Relaxed surfaces of AuAlAs2Li2 (I-42d)

Miller indices refer to the conventional cell with roughly a = 6.0 Å, c = 11.9 Å. A slab's termination, or an adsorbate's site, needn't be the most stable one. Unless it was free, the lattice is the bulk crystal's, which may come from another functional.

A (110) slab (6 Al, 12 As, 6 Au and 12 Li atoms), relaxed in r2SCAN:
36
Lattice="7.2959 0 0 -2.3315 6.9134 0 0 0 25.1148" pbc="T T F"
As 2.574 6.013 6.759
Li 4.412 1.847 7.015
Li 0.176 5.184 7.06
As -0.097 2.505 7.302
Au 2.283 3.682 7.764
Al 6.733 0.185 7.859
Au 4.253 0.03 9.097
As -1.157 5.941 9.155
Li 1.465 1.559 9.343
Al -1.134 3.439 9.314
Li 3.735 5.1 9.507
As 3.812 2.583 9.569
As 0.115 2.707 11.386
Li -0.073 5.307 11.432
Au 0.156 0.074 11.466
Al 2.493 3.396 11.546
Li 5.136 1.58 11.61
As 2.467 5.901 11.577
As 3.633 2.445 13.538
Li 3.971 5.037 13.505
Au -1.01 3.531 13.648
Al 1.327 6.853 13.569
Li 1.093 1.851 13.683
As -1.051 6.164 13.729
As 2.646 6.04 15.545
Li 4.901 1.644 15.607
Li 0.299 5.016 15.772
Al -2.3 6.896 15.801
As 0.008 2.484 15.96
Au 3.087 3.487 16.018
Al 5.568 3.642 17.256
Au 3.449 0.226 17.351
As -1.263 5.962 17.813
Li 1.342 1.727 18.055
Li 3.246 5.304 18.1
As 3.74 2.557 18.356

A (102) slab (10 Al, 20 As, 10 Au and 20 Li atoms), relaxed in r2SCAN with the first 12 atoms held:
60
Lattice="6.0183 0 0 0 16.8926 0 0 0 22.9677" pbc="T T F"
Li 3.009 3.944 11.333
Li 3.009 16.614 11.333
As 4.514 10.557 11.357
Au 0 4.093 11.484
As 4.333 6.205 11.484
Au 0 8.316 11.484
Al 0 12.539 11.484
As 4.695 14.651 11.484
Al 0 16.763 11.484
As 4.514 1.853 11.611
Li 3.009 8.465 11.635
Li 3.009 12.688 11.635
As 4.656 2.172 6.898
As 4.524 14.914 6.903
Li 2.825 3.91 7.049
Li 2.929 8.388 6.969
Li 2.966 12.688 7.095
As 4.334 10.505 7.165
Li 2.04 15.674 7.217
As 4.354 6.14 7.299
Au 5.607 12.679 7.698
Al 5.613 4.184 7.823
Au 5.579 8.347 7.761
Al 5.158 0.069 8.02
Au 3.418 1.719 9.176
Li 0.012 10.45 9.18
Au 3.402 14.401 9.224
As 1.54 4.266 9.252
Al 3.077 10.479 9.27
Li 0.151 14.619 9.292
As 1.256 16.888 9.348
Al 2.998 6.305 9.359
As 1.657 8.391 9.362
As 1.567 12.485 9.468
Li 0.136 2.177 9.626
Li 6.017 6.385 9.551
Li 0.136 10.232 13.342
Li 6.017 6.024 13.416
As 1.567 16.817 13.499
As 1.657 4.018 13.606
Al 2.998 6.104 13.609
As 1.256 12.414 13.619
Al 3.077 1.931 13.698
As 1.54 8.143 13.716
Li 0.151 14.683 13.676
Au 3.402 14.901 13.744
Li 0.012 1.959 13.788
Au 3.418 10.691 13.792
Al 5.158 12.34 14.948
Al 5.613 8.225 15.144
Au 5.579 4.062 15.207
Au 5.607 16.622 15.269
As 4.354 6.269 15.668
As 4.334 1.905 15.803
Li 2.04 13.628 15.751
Li 2.825 8.499 15.919
Li 2.966 16.614 15.873
Li 2.929 4.021 15.999
As 4.656 10.237 16.07
As 4.524 14.388 16.064

A (112) slab (6 Al, 12 As, 6 Au and 12 Li atoms), relaxed in r2SCAN with the first 12 atoms held:
36
Lattice="7.2959 0 0 0 8.5111 0 0 0 22.9854" pbc="T T F"
Li 7.048 4.256 10.567
Li 3.4 6.383 10.567
Li 0.097 0 10.814
Li 3.745 2.128 10.814
As 1.203 2.256 11.451
As 4.851 8.383 11.451
As 4.701 4.384 11.659
As 1.053 6.255 11.659
Au 2.332 0 12.419
Au 5.98 2.128 12.419
Al 2.332 4.256 12.419
Al 5.98 6.383 12.419
Li 5.918 2.219 7.173
Li 2.27 8.42 7.173
Li 2.565 4.359 7.37
Li 6.213 6.28 7.37
As 0.112 4.115 7.971
As 3.76 6.524 7.971
As 7.179 0.144 8.181
As 3.531 1.984 8.181
Au 4.886 4.252 8.66
Au 1.238 6.387 8.66
Al 1.169 2.138 8.916
Al 4.817 8.501 8.916
Li 4.584 0.14 13.952
Li 0.936 1.987 13.952
Li 4.806 4.202 14.178
Li 1.158 6.437 14.178
As 2.344 4.205 15.006
As 5.992 6.434 15.006
Au 7.158 4.125 15.337
Au 3.51 6.514 15.337
As 2.101 0.089 15.557
As 5.749 2.039 15.557
Al 3.343 2.13 15.708
Al 6.991 8.509 15.708

A (213) slab (10 Al, 20 As, 10 Au and 20 Li atoms), relaxed in r2SCAN with the first 24 atoms held:
60
Lattice="7.2959 0 0 2.4822 13.2264 0 0 0 25.7784" pbc="T T F"
As 9.666 12.645 10.739
Au 3.648 10.269 10.883
Li 2.579 3.624 11.003
As 3.536 1.226 11.228
Al 7.296 12.323 11.439
As 7.333 3.334 11.584
Li 6.227 5.677 11.559
Li 2.235 7.796 11.876
Al 1.166 1.15 11.995
As 3.685 5.635 12.207
Li 5.882 9.85 12.432
Au 4.814 3.204 12.551
As 7.184 7.634 12.963
Au 1.166 5.258 13.108
Li 2.579 11.839 13.227
As 3.536 9.441 13.452
Al 4.814 7.312 13.664
Li 3.745 0.666 13.783
As 7.333 11.549 13.808
Li 7.048 2.785 14.1
Al 8.462 9.366 14.22
As 1.203 0.624 14.431
Li 3.4 4.839 14.656
Au 4.814 11.42 14.776
Li 4.667 4.705 7.388
Li 1.501 2.362 7.463
As 6.164 2.607 7.462
Li 8.315 6.845 8.137
As 2.327 4.531 8.483
Au 7.01 0.643 8.604
Au 3.986 2.514 8.867
Li 5.047 8.773 8.923
As 5.99 6.285 8.98
Al 7.22 4.143 9.179
As 2.577 8.383 9.328
Li 8.662 10.573 9.28
Li 4.721 12.674 9.539
Al 3.64 6.243 9.779
As 6.204 10.727 9.981
Au 7.362 8.35 10.267
Li 5.84 1.742 10.511
As 4.677 2.621 15.205
Li 7.324 6.909 15.359
Au 8.799 13.039 15.634
As 1.014 4.457 15.78
Li 3.689 8.911 15.935
Al 2.289 2.311 16.01
Al 5.931 4.476 16.048
As 4.84 6.609 16.145
Li 6.947 11.031 16.296
Au 2.338 6.518 16.447
As 8.519 8.865 16.686
Au 6.036 8.69 17.02
Al 2.267 11.027 17.194
As 4.619 10.741 17.614
Li 4.845 1.898 17.694
Li 0.324 0.803 17.826
Al 5.663 12.847 17.937
As 8.1 12.679 18.179
As 2.437 1.808 18.38
